Relaxed surfaces of BaCo8RuSi4 (I4/mcm)

Miller indices refer to the conventional cell with roughly a = 7.9 Å, c = 11.8 Å. A slab's termination, or an adsorbate's site, needn't be the most stable one. Unless it was free, the lattice is the bulk crystal's, which may come from another functional.

A (110) slab (4 Ba, 32 Co, 4 Ru and 16 Si atoms, net moment 39.2 μB), relaxed in r2SCAN:
56
Lattice="8.1298 0 0 -0.5186 8.1132 0 0 0 26.9245" pbc="T T F"
Ba 5.968 2.028 7.634
Co 1.099 1.129 8.687
Co 2.706 2.928 8.687
Si 7.239 5.079 8.862
Si 4.177 7.09 8.862
Co 3.346 0.649 9.392
Co 0.459 3.407 9.392
Co 4.124 4.542 9.372
Co 7.293 7.628 9.372
Ru 5.708 6.085 10.345
Co 5.632 0.493 10.535
Co 6.303 3.564 10.535
Si 7.636 1.65 10.595
Si 4.299 2.407 10.595
Si 2.106 4.439 10.707
Co 0.207 5.668 10.721
Co 3.08 6.502 10.721
Si 1.181 7.731 10.707
Ru 1.903 2.028 10.882
Co 4.312 4.568 11.84
Co 7.104 7.601 11.84
Co 3.465 0.564 12.209
Co 0.341 3.492 12.209
Si 6.757 5.105 12.415
Si 4.66 7.065 12.415
Co 0.93 0.984 12.891
Co 2.875 3.073 12.891
Ba 5.968 2.028 13.387
Ba 1.644 6.085 13.537
Co 4.736 5.041 14.034
Co 6.681 7.129 14.034
Si 2.951 1.048 14.51
Si 0.855 3.009 14.51
Co 7.27 4.621 14.715
Co 4.147 7.549 14.715
Co 0.507 0.512 15.085
Co 3.299 3.545 15.085
Ru 5.708 6.085 16.042
Si 6.43 0.382 16.218
Co 4.531 1.611 16.204
Co 7.405 2.445 16.204
Si 5.505 3.674 16.218
Si 3.312 5.707 16.33
Si -0.025 6.463 16.33
Co 1.308 4.549 16.39
Co 1.979 7.62 16.39
Ru 1.903 2.028 16.579
Co 7.152 4.706 17.532
Co 4.265 7.464 17.532
Co 0.318 0.485 17.553
Co 3.487 3.571 17.553
Si 3.434 1.023 18.063
Si 0.372 3.034 18.063
Co 4.905 5.185 18.237
Co 6.512 6.984 18.237
Ba 1.644 6.085 19.291

A (110) slab (4 Ba, 32 Co, 4 Ru and 16 Si atoms, net moment 37 μB), relaxed in r2SCAN with the first 18 atoms held:
56
Lattice="8.1298 0 0 -0.5186 8.1132 0 0 0 26.2552" pbc="T T F"
Co 4.264 4.545 11.985
Co 7.153 7.625 11.985
Co 3.463 0.565 12.106
Co 0.343 3.492 12.106
Si 6.798 5.063 12.556
Si 4.619 7.107 12.556
Co 1.011 1.077 12.793
Co 2.795 2.979 12.793
Ba 5.968 2.028 13.462
Ba 1.644 6.085 13.462
Co 4.816 5.134 14.132
Co 6.601 7.036 14.132
Si 2.992 1.006 14.368
Si 0.814 3.05 14.368
Co 7.269 4.621 14.819
Co 4.148 7.549 14.819
Co 0.458 0.488 14.939
Co 3.348 3.568 14.939
Ba 5.968 2.028 7.625
Ba 1.644 6.085 7.625
Co 0.998 1.064 8.726
Co 2.808 2.993 8.726
Si 6.826 5.037 8.887
Si 4.591 7.133 8.887
Co 3.435 0.591 9.302
Co 0.37 3.466 9.302
Co 4.321 4.606 9.3
Co 7.096 7.564 9.3
Co 5.65 0.511 10.642
Si 7.631 1.653 10.6
Si 4.304 2.403 10.6
Co 6.285 3.545 10.642
Si 2.124 4.448 10.6
Co 0.15 5.671 10.642
Co 3.137 6.499 10.642
Si 1.163 7.721 10.6
Ru 1.903 2.028 10.722
Ru 5.708 6.085 10.709
Ru 1.903 2.028 16.25
Ru 5.708 6.085 16.187
Si 6.437 0.415 16.338
Co 4.475 1.625 16.256
Co 7.46 2.432 16.256
Si 5.498 3.641 16.338
Co 1.336 4.57 16.256
Si 3.283 5.719 16.338
Si 0.004 6.451 16.338
Co 1.951 7.6 16.256
Co 7.221 4.666 17.536
Co 4.196 7.504 17.536
Co 0.517 0.551 17.575
Co 3.289 3.506 17.575
Si 3.088 0.916 17.989
Si 0.717 3.14 17.989
Co 4.804 5.121 18.202
Co 6.613 7.049 18.202

A (001) slab (4 Ba, 32 Co, 4 Ru and 16 Si atoms, net moment 37 μB), relaxed in r2SCAN:
56
Lattice="7.8662 0 0 0 7.8662 0 0 0 27.6582" pbc="T T F"
Ba 0 0 7.723
Co 4.908 0.948 8.886
Co 0.948 2.958 8.886
Co 6.919 4.908 8.886
Co 2.958 6.919 8.886
Si 2.593 1.4 9.332
Si 6.467 2.593 9.332
Si 1.4 5.273 9.332
Si 5.273 6.467 9.332
Ru 3.933 0 10.901
Co 6.35 0.56 10.879
Co 0.56 1.516 10.879
Co 4.502 2.422 10.876
Co 2.422 3.364 10.876
Ru 0 3.933 10.901
Co 5.444 4.502 10.876
Co 3.364 5.444 10.876
Co 7.306 6.35 10.879
Co 1.516 7.306 10.879
Si 2.601 1.326 12.35
Si 6.54 2.601 12.35
Si 1.326 5.265 12.35
Si 5.265 6.54 12.35
Co 4.962 1.029 13.022
Co 1.029 2.905 13.022
Co 6.837 4.962 13.022
Co 2.905 6.837 13.022
Ba 0 0 13.833
Ba 3.933 3.933 13.825
Co 2.904 1.028 14.636
Co 6.838 2.904 14.636
Co 1.028 4.963 14.636
Co 4.963 6.838 14.636
Si 5.259 1.332 15.308
Si 1.332 2.607 15.308
Si 6.535 5.259 15.308
Si 2.607 6.535 15.308
Ru 3.933 0 16.757
Co 1.511 0.569 16.782
Co 7.297 1.511 16.782
Co 3.373 2.417 16.779
Co 5.449 3.373 16.779
Ru 0 3.933 16.757
Co 2.417 4.493 16.779
Co 4.493 5.449 16.779
Co 0.569 6.355 16.782
Co 6.355 7.297 16.782
Si 5.333 1.34 18.326
Si 1.34 2.534 18.326
Si 6.526 5.333 18.326
Si 2.534 6.526 18.326
Co 2.986 0.975 18.773
Co 6.891 2.986 18.773
Co 0.975 4.881 18.773
Co 4.881 6.891 18.773
Ba 3.933 3.933 19.935

A (100) slab (6 Ba, 48 Co, 6 Ru and 24 Si atoms, net moment 54 μB), relaxed in r2SCAN:
84
Lattice="7.8662 0 0 0 11.8582 0 0 0 27.5993" pbc="T T F"
Ba 0.172 8.987 7.612
Ru 3.789 11.77 8.058
Co 6.299 6.022 8.732
Co 2.901 2.141 8.93
Co 1.565 11.795 8.998
Co 4.852 3.761 9.114
Co 4.997 8.056 9.065
Co 2.938 9.595 9.103
Co 7.064 0.065 9.31
Si 5.112 1.396 9.314
Si 2.626 4.557 9.309
Si 2.666 7.284 9.28
Si 5.248 10.396 9.261
Co 0.746 5.96 9.409
Si 0.943 1.788 10.096
Co 4.453 5.898 10.167
Si 6.583 4.392 10.43
Si 6.715 7.535 10.436
Co 3.427 11.769 10.51
Si 1.34 10.179 10.579
Co 6.716 2.181 10.747
Co 6.903 9.755 10.746
Co 0.964 3.861 10.818
Co 1.064 8.021 10.852
Co 2.433 5.917 11.347
Co 5.537 11.852 11.345
Ru 0.21 0.087 11.588
Ru 7.798 5.932 11.772
Ba 3.847 2.92 11.875
Ba 4.006 8.861 11.892
Co 5.361 5.913 12.352
Co 2.458 11.814 12.558
Co 0.996 2.16 12.818
Co 6.83 3.781 12.824
Co 6.885 8.1 12.821
Co 1.084 9.705 12.883
Si 6.57 1.451 13.043
Si 6.652 10.421 13.042
Si 1.354 7.382 13.147
Si 1.295 4.47 13.164
Co 3.342 5.923 13.439
Co 4.522 11.854 13.444
Co 7.275 5.923 14.16
Co 0.589 11.854 14.156
Si 5.228 4.47 14.435
Si 5.287 7.382 14.452
Si 2.637 1.451 14.556
Si 2.719 10.421 14.557
Co 5.017 9.705 14.717
Co 4.929 2.16 14.781
Co 2.897 3.781 14.776
Co 2.952 8.1 14.778
Co 6.391 11.814 15.041
Co 1.428 5.913 15.247
Ba 7.78 2.92 15.724
Ba 0.073 8.861 15.707
Ru 3.865 5.932 15.828
Ru 4.143 0.087 16.011
Co 6.367 5.917 16.252
Co 1.604 11.852 16.254
Co 4.997 8.021 16.748
Co 4.897 3.861 16.781
Co 2.783 2.181 16.852
Co 2.97 9.755 16.853
Si 5.273 10.179 17.021
Co 7.36 11.769 17.089
Si 2.65 4.392 17.17
Si 2.782 7.535 17.164
Co 0.52 5.898 17.432
Si 4.876 1.788 17.504
Co 4.679 5.96 18.19
Co 3.13 0.065 18.289
Si 1.179 1.396 18.286
Si 6.559 4.557 18.29
Si 6.599 7.284 18.32
Si 1.315 10.396 18.338
Co 0.919 3.761 18.486
Co 1.064 8.056 18.534
Co 6.871 9.595 18.497
Co 5.498 11.795 18.601
Co 6.834 2.141 18.67
Co 2.366 6.022 18.867
Ru 7.722 11.77 19.542
Ba 4.106 8.987 19.987

A (101) slab (4 Ba, 32 Co, 4 Ru and 16 Si atoms, net moment 37.9 μB), relaxed in r2SCAN with the first 21 atoms held:
56
Lattice="7.8662 0 0 -3.9331 7.115 0 0 0 28.6185" pbc="T T F"
Co 1.518 0.908 12.34
Si 5.259 2.57 12.537
Co 1.007 5.368 12.473
Ru 3.933 0.593 12.816
Si -1.326 5.73 13.096
Co 2.926 2.932 13.159
Co 6.348 0.277 13.292
Co 4.941 4.308 14.072
Co -3.362 6.869 14.081
Si 2.607 5.022 14.163
Ba 0 3.063 14.455
Si 2.607 1.104 14.747
Co 4.941 1.818 14.838
Co 0.571 6.372 14.829
Co -1.518 5.849 15.618
Si 6.54 0.396 15.815
Co 2.926 3.194 15.751
Ru 3.933 5.533 16.094
Co 1.007 0.758 16.437
Si 5.259 3.556 16.373
Co 1.518 5.218 16.57
Ba 3.981 0.449 7.698
Si 2.773 5.332 8.325
Co 4.469 3.692 8.63
Co -2.937 6.15 8.639
Co 2.291 3.16 9.172
Co 6.855 0.331 9.304
Ru -0.054 2.711 9.283
Si -1.328 4.708 9.346
Co 0.97 5.134 9.814
Si 1.331 0.862 9.944
Co 5.508 2.383 10.104
Si 5.176 0.064 10.839
Co 3.383 1.958 10.751
Co -1.018 6.492 10.761
Ba 3.908 5.241 11.283
Si 1.233 3.229 11.39
Co -0.561 1.453 11.522
Co -0.991 3.968 11.544
Co -0.999 2.162 17.345
Co -0.561 4.69 17.397
Si 1.237 2.888 17.52
Ba 3.9 0.879 17.628
Si -2.759 6.065 18.139
Co 2.889 6.762 18.143
Co 3.369 4.172 18.153
Co 5.516 3.781 18.746
Si 1.339 5.258 18.967
Co 0.974 1.007 19.091
Si 6.523 1.423 19.534
Ru -0.068 3.411 19.588
Co 2.28 2.97 19.721
Co -1.053 5.792 19.678
Co 4.497 2.495 20.29
Co 0.985 7.065 20.292
Si 2.782 0.847 20.539
